Relaxed structures: C2/m MgV2O6(001) on P-3m1 La2O3(0001)

5 cells of MgV2O6(001) on 6 of La2O3(0001), with [1-30] along [1-100]; the film is strained by +4.7% and −4.6% in the plane and −0.2% along its normal. The learned potential PET-MAD placed the film on the substrate, for up to three pairs of terminations. DFT then relaxed up to 6 Å on each side of the interface, with the rest of the substrate held and the rest of the film rigid, and the same atoms of each slab alone.

The interface (36 La, 15 Mg, 144 O and 30 V atoms), relaxed in r2SCAN+rVV10:
225
Lattice="0 6.7967 0 -11.7723 0 0 0 0 50.4" pbc="T T F"
O -7.849 2.262 7.38
O -3.925 2.262 7.38
O -0.001 2.262 7.38
O -9.812 5.66 7.38
O -5.888 5.66 7.38
O -1.963 5.66 7.38
La -9.813 1.127 8.008
La -5.889 1.127 8.008
La -1.965 1.127 8.008
La -7.851 4.525 8.008
La -3.927 4.525 8.008
La -0.003 4.525 8.008
O -11.77 0.007 9.543
O -7.846 0.007 9.543
O -3.922 0.007 9.543
O -9.808 3.405 9.543
O -5.883 3.405 9.543
O -1.959 3.405 9.543
La -7.851 2.263 11.037
La -3.927 2.263 11.037
La -0.003 2.263 11.037
La -9.813 5.662 11.037
La -5.889 5.662 11.037
La -1.965 5.662 11.037
O -9.808 1.134 11.71
O -5.884 1.134 11.71
O -1.96 1.134 11.71
O -11.77 4.532 11.71
O -7.846 4.532 11.71
O -3.922 4.532 11.71
O -7.848 2.266 13.476
O -3.924 2.266 13.476
O 0 2.266 13.476
O -9.81 5.664 13.476
O -5.886 5.664 13.476
O -1.962 5.664 13.476
La -9.81 1.133 14.134
La -5.886 1.133 14.134
La -1.962 1.133 14.134
La -7.848 4.531 14.134
La -3.924 4.531 14.134
La 0 4.531 14.134
O -7.848 0 15.625
O -3.924 0 15.625
O 0 0 15.625
O -9.81 3.398 15.625
O -5.886 3.398 15.625
O -1.962 3.398 15.625
La -7.848 2.266 17.116
La -3.924 2.266 17.116
La 0 2.266 17.116
La -9.81 5.664 17.116
La -5.886 5.664 17.116
La -1.962 5.664 17.116
O -9.81 1.133 17.774
O -5.886 1.133 17.774
O -1.962 1.133 17.774
O -7.848 4.531 17.774
O -3.924 4.531 17.774
O 0 4.531 17.774
O -7.867 2.237 19.5
O -11.739 2.286 19.549
O -9.742 5.624 19.556
O -5.892 5.612 19.619
O -3.963 2.285 19.655
O -2.035 5.766 19.664
La -9.815 1.1 20.161
La -7.831 4.441 20.22
La -0.031 4.603 20.198
La -5.944 1.099 20.271
La -1.929 1.257 20.275
La -3.906 4.504 20.328
O -1.753 3.533 21.481
O -11.492 0.001 21.596
O -9.688 3.218 21.841
O -6.447 3.245 21.946
O -4.608 0.264 22.037
O -7.869 6.787 22.01
O -2.012 1.057 22.899
O -4.048 4.324 22.868
La -0.01 2.272 23.024
La -9.844 5.632 23.137
La -1.96 5.529 23.188
La -8.01 2.21 23.291
La -5.892 5.584 23.436
La -3.949 2.046 23.486
O -11.754 4.506 23.546
O -10.207 0.932 24.223
O -8.06 4.46 24.291
O -5.976 1.175 24.442
O -3.796 6.393 24.801
O -2.436 4.103 25.272
O -0.445 1.877 25.393
O -9.687 5.807 25.717
O -7.767 2.541 25.802
V -10.935 0.305 25.9
V -8.759 4.287 26.04
V -3.686 5.235 26.016
V -6.557 1.408 26.099
O -5.192 4.488 26.104
V -1.619 2.78 26.215
O -0.515 6.142 26.167
O -10.097 3.378 26.313
O -2.911 1.764 26.424
O -7.291 6.778 26.463
O -10.501 0.902 27.37
O -5.532 1.91 27.362
O -7.958 4.527 27.513
O -3.236 5.926 27.468
O -0.975 3.384 27.628
Mg -5.926 3.923 28.024
Mg -3.686 1.195 28.131
Mg -1.111 5.457 28.09
Mg -10.654 2.756 28.152
Mg -8.072 6.521 28.249
O -1.461 0.587 28.808
O -8.495 1.84 28.797
O -3.848 3.301 28.794
O -10.882 4.736 28.799
O -6.121 5.953 28.83
O -4.276 0.699 29.939
O -11.349 2.079 29.915
O -6.639 3.397 29.858
O -1.945 4.794 29.87
O -8.975 6.134 29.944
V -7.932 2.412 30.25
V -0.871 1.085 30.282
V -3.22 3.791 30.255
V -10.29 5.159 30.303
V -5.564 6.492 30.311
O -6.916 0.912 30.749
O -2.207 2.271 30.749
O -9.27 3.63 30.749
O -4.561 4.99 30.749
O -11.625 6.349 30.749
O -2.08 0.07 31.601
O -9.143 1.429 31.601
O -4.434 2.788 31.601
O -11.498 4.147 31.601
O -6.789 5.507 31.601
V -3.442 1.273 32.06
V -10.506 2.632 32.06
V -5.797 3.992 32.06
V -1.088 5.351 32.06
V -8.151 6.71 32.06
O -4.704 0.235 32.449
O -11.767 1.595 32.449
O -7.058 2.954 32.449
O -2.349 4.313 32.449
O -9.412 5.673 32.449
O -7.584 0.416 33.547
O -2.875 1.776 33.547
O -9.939 3.135 33.547
O -5.23 4.494 33.547
O -0.521 5.854 33.547
Mg -0.802 1.069 34.211
Mg -7.865 2.428 34.211
Mg -3.156 3.787 34.211
Mg -10.22 5.147 34.211
Mg -5.511 6.506 34.211
O -10.509 0.358 34.872
O -5.8 1.717 34.872
O -1.091 3.077 34.872
O -8.154 4.436 34.872
O -3.445 5.795 34.872
O -1.615 0.539 35.968
O -8.679 1.899 35.968
O -3.97 3.258 35.968
O -11.033 4.618 35.968
O -6.324 5.977 35.968
V -9.939 0.863 36.358
V -5.231 2.222 36.358
V -0.522 3.582 36.358
V -7.585 4.941 36.358
V -2.876 6.3 36.358
O -4.239 0.707 36.815
O -11.302 2.066 36.815
O -6.593 3.426 36.815
O -1.884 4.785 36.815
O -8.948 6.144 36.815
O -6.466 1.224 37.668
O -1.757 2.583 37.668
O -8.82 3.943 37.668
O -4.112 5.302 37.668
O -11.175 6.662 37.668
V -0.737 1.073 38.141
V -7.8 2.432 38.141
V -3.091 3.792 38.141
V -10.155 5.151 38.141
V -5.446 6.51 38.141
O -2.033 0.079 38.523
O -9.096 1.439 38.523
O -4.387 2.798 38.523
O -11.45 4.157 38.523
O -6.741 5.517 38.523
O -4.855 0.211 39.609
O -0.146 1.571 39.609
O -7.21 2.93 39.609
O -2.501 4.289 39.609
O -9.564 5.649 39.609
Mg -9.812 0.874 40.306
Mg -5.103 2.233 40.306
Mg -0.394 3.593 40.306
Mg -7.457 4.952 40.306
Mg -2.748 6.312 40.306
O -7.834 0.163 41.034
O -3.125 1.522 41.034
O -10.189 2.882 41.034
O -5.48 4.241 41.034
O -0.771 5.6 41.034
O -10.675 0.328 42.026
O -5.966 1.687 42.026
O -1.257 3.046 42.026
O -8.32 4.406 42.026
O -3.612 5.765 42.026
V -7.181 0.706 42.47
V -2.473 2.066 42.47
V -9.536 3.425 42.47
V -4.827 4.784 42.47
V -0.118 6.144 42.47
O -1.419 0.527 43.052
O -8.482 1.886 43.052
O -3.773 3.245 43.052
O -10.836 4.605 43.052
O -6.127 5.964 43.052

The strained slab of C2/m MgV2O6(001) alone (15 Mg, 90 O and 30 V atoms), relaxed in r2SCAN+rVV10:
135
Lattice="0 6.7967 0 -11.7723 0 0 0 0 32" pbc="T T F"
O -5.73 2.165 6.637
O -7.776 4.066 6.913
O -2.962 6.514 6.912
O -10.029 6.073 7.229
O -2.119 3.924 7.36
O -4.908 4.715 7.438
O -0.374 1.518 7.488
V -6.158 3.421 7.493
V -3.28 5.255 7.802
V -8.957 4.789 7.961
V -11.198 0.187 8.174
V -1.59 2.567 8.294
O -9.87 3.612 8.667
O -0.486 5.891 8.745
O -2.926 1.767 8.818
O -6.279 2.967 9.121
O -8.141 5.596 9.171
O -10.378 0.821 9.534
O -3.169 5.647 9.519
O -0.85 3.187 9.685
Mg -10.668 2.734 10.28
Mg -8.686 0.149 10.415
Mg -3.341 0.663 10.359
Mg -1.251 5.115 10.376
Mg -5.706 4.04 10.588
O -1.482 0.45 11.113
O -8.58 2.011 11.09
O -3.906 3.275 11.112
O -10.949 4.666 11.115
O -6.143 5.951 11.077
O -4.304 0.666 12.119
O -11.389 2.041 12.124
O -6.663 3.416 12.215
O -1.968 4.744 12.188
O -9.045 6.148 12.185
V -5.612 6.496 12.547
V -0.891 1.055 12.55
V -7.965 2.437 12.579
V -3.264 3.748 12.558
V -10.333 5.141 12.577
O -6.95 0.901 13.035
O -2.241 2.261 13.035
O -9.305 3.62 13.035
O -4.596 4.979 13.035
O -11.659 6.339 13.035
O -2.114 0.059 13.887
O -9.178 1.419 13.887
O -4.469 2.778 13.887
O -11.532 4.137 13.887
O -6.823 5.497 13.887
V -3.477 1.262 14.347
V -10.54 2.622 14.347
V -5.831 3.981 14.347
V -1.122 5.341 14.347
V -8.186 6.7 14.347
O -4.738 0.225 14.735
O -0.029 1.584 14.735
O -7.092 2.944 14.735
O -2.383 4.303 14.735
O -9.447 5.662 14.735
O -7.619 0.406 15.833
O -2.91 1.765 15.833
O -9.973 3.125 15.833
O -5.264 4.484 15.833
O -0.555 5.843 15.833
Mg -0.836 1.058 16.497
Mg -7.899 2.418 16.497
Mg -3.19 3.777 16.497
Mg -10.254 5.136 16.497
Mg -5.545 6.496 16.497
O -10.543 0.347 17.157
O -5.834 1.707 17.157
O -1.125 3.066 17.157
O -8.189 4.426 17.157
O -3.48 5.785 17.157
O -1.65 0.529 18.254
O -8.713 1.889 18.254
O -4.004 3.248 18.254
O -11.067 4.607 18.254
O -6.359 5.967 18.254
V -9.974 0.853 18.644
V -5.265 2.212 18.644
V -0.556 3.571 18.644
V -7.619 4.931 18.644
V -2.91 6.29 18.644
O -4.273 0.697 19.101
O -11.337 2.056 19.101
O -6.628 3.415 19.101
O -1.919 4.775 19.101
O -8.982 6.134 19.101
O -6.5 1.214 19.954
O -1.792 2.573 19.954
O -8.855 3.933 19.954
O -4.146 5.292 19.954
O -11.209 6.651 19.954
V -0.771 1.063 20.427
V -7.835 2.422 20.427
V -3.126 3.781 20.427
V -10.189 5.141 20.427
V -5.48 6.5 20.427
O -2.067 0.069 20.809
O -9.13 1.428 20.809
O -4.421 2.788 20.809
O -11.485 4.147 20.809
O -6.776 5.506 20.809
O -4.89 0.201 21.895
O -0.181 1.56 21.895
O -7.244 2.92 21.895
O -2.535 4.279 21.895
O -9.599 5.638 21.895
Mg -9.846 0.864 22.592
Mg -5.137 2.223 22.592
Mg -0.428 3.583 22.592
Mg -7.492 4.942 22.592
Mg -2.783 6.301 22.592
O -7.869 0.153 23.32
O -3.16 1.512 23.32
O -10.223 2.871 23.32
O -5.514 4.231 23.32
O -0.805 5.59 23.32
O -10.709 0.318 24.312
O -6 1.677 24.312
O -1.292 3.036 24.312
O -8.355 4.396 24.312
O -3.646 5.755 24.312
V -7.216 0.696 24.756
V -2.507 2.055 24.756
V -9.57 3.415 24.756
V -4.862 4.774 24.756
V -0.153 6.133 24.756
O -1.453 0.516 25.338
O -8.516 1.876 25.338
O -3.807 3.235 25.338
O -10.871 4.595 25.338
O -6.162 5.954 25.338
